Relaxed surfaces of YNaS2 (R-3m)

Miller indices refer to the conventional cell with roughly a = 4.0 Å, c = 19.9 Å. A slab's termination, or an adsorbate's site, needn't be the most stable one. Unless it was free, the lattice is the bulk crystal's, which may come from another functional.

A (10-14) slab (6 Na, 12 S and 6 Y atoms), relaxed in r2SCAN:
24
Lattice="3.9758 0 0 0 8.0563 0 0 0 29.6098" pbc="T T F"
S 0 4.233 7.609
Na 1.988 2.117 7.719
S 0 7.932 7.799
Y 1.988 6.005 7.897
Y 0 0.035 10.536
Na 0 4.019 10.525
S 1.988 6.166 10.535
S 1.988 1.91 10.637
S 0 0.072 13.295
Y 1.988 1.967 13.391
Na 1.988 5.994 13.413
S 0 3.863 13.472
S 1.988 2.023 16.137
Y 0 3.92 16.218
Na 0 7.949 16.197
S 1.988 5.814 16.315
S 0 3.976 18.973
Na 1.988 1.867 19.084
Y 1.988 5.851 19.073
S 0 7.776 19.075
Y 0 7.938 21.713
S 1.988 6.01 21.811
Na 0 3.769 21.891
S 1.988 1.654 22.001

A (10-17) slab (14 Na, 28 S and 14 Y atoms), relaxed in r2SCAN:
56
Lattice="7.9517 0 0 -1.9879 10.4103 0 0 0 30.6274" pbc="T T F"
Na -0.001 5.918 7.804
S 1.961 4.14 8.318
S 5.991 4.139 8.319
Y 3.974 2.384 8.926
Y 0.002 2.342 8.989
S 2.003 0.564 9.15
S 5.949 0.58 9.162
Na 2.019 9.094 9.895
Na 5.93 9.089 9.89
S -0.001 6.982 10.401
S 3.977 6.983 10.488
Y 2.009 5.138 10.869
Y 5.943 5.136 10.869
S 0.002 3.293 11.45
S 3.974 3.28 11.415
Na 1.992 1.212 12.031
Na 5.96 1.217 12.035
S 1.985 9.61 12.697
S 5.967 9.612 12.691
Y -0.001 7.762 13.104
Y 3.976 7.754 13.111
S 1.979 5.913 13.523
S 5.972 5.912 13.525
Na 0.002 3.893 14.245
Na 3.974 3.892 14.242
S 1.99 1.856 14.9
S 5.961 1.852 14.882
Y 7.949 0.002 15.311
Y 1.99 10.408 15.316
S -0.002 8.555 15.728
S 3.978 8.558 15.746
Na 1.986 6.517 16.383
Na 5.965 6.518 16.385
S 0.009 4.497 17.105
S 3.967 4.499 17.102
Y 1.988 2.648 17.524
Y 5.963 2.657 17.517
S 0.003 0.8 17.931
S 3.973 0.799 17.936
Na -0.004 9.198 18.596
Na 3.98 9.193 18.593
S 1.986 7.118 19.178
S 5.966 7.13 19.213
Y -0.021 5.272 19.759
Y 3.997 5.275 19.758
S 5.963 3.427 20.14
S 1.989 3.429 20.226
Na -0.031 1.317 20.732
Na 4.01 1.321 20.737
S -0.015 9.846 21.478
S 3.991 9.83 21.465
Y 1.986 8.069 21.638
Y 5.965 8.026 21.701
S 0.027 6.27 22.309
S 3.949 6.271 22.309
Na 1.989 4.492 22.824

A (0001) slab (4 Na, 8 S and 4 Y atoms), relaxed in r2SCAN:
16
Lattice="3.9758 0 0 0 6.8863 0 0 0 28.5404" pbc="T T F"
Na 0 0.037 8.083
S 1.988 5.755 9.412
S 0 2.283 9.479
Y 0 4.564 10.929
Y 1.988 1.173 10.991
S 1.988 3.471 12.467
S 0 6.859 12.475
Na 0 2.29 14.276
Na 1.988 5.744 14.265
S 1.988 1.175 16.066
S 0 4.563 16.073
Y 0 6.861 17.55
Y 1.988 3.47 17.612
S 0 2.279 19.128
S 1.988 5.751 19.061
Na 1.988 1.111 20.458

A (1 0 -1 10) slab (7 Na, 14 S and 7 Y atoms), relaxed in r2SCAN:
28
Lattice="3.9758 0 0 0 13.2497 0 0 0 27.0954" pbc="T T F"
S 0 7.169 7.726
Y 1.988 5.566 8.58
Na 0 12.036 8.627
S 0 3.789 9.116
S 1.988 10.388 9.314
Y 0 8.558 9.971
Na 1.988 2.167 10.204
S 1.988 6.888 10.902
S 0 0.115 11.041
Na 0 4.97 11.823
Y 1.988 11.554 11.81
S 0 9.836 12.504
S 1.988 3.074 12.862
Y 0 1.319 13.548
Na 1.988 7.944 13.548
S 1.988 12.814 14.233
S 0 6.053 14.592
Y 1.988 4.334 15.285
Na 0 10.919 15.272
S 0 2.523 16.054
S 1.988 9 16.194
Na 1.988 0.472 16.891
Y 0 7.33 17.125
S 1.988 5.5 17.781
S 0 12.099 17.98
Na 0 3.853 18.469
Y 1.988 10.322 18.515
S 0 8.72 19.37
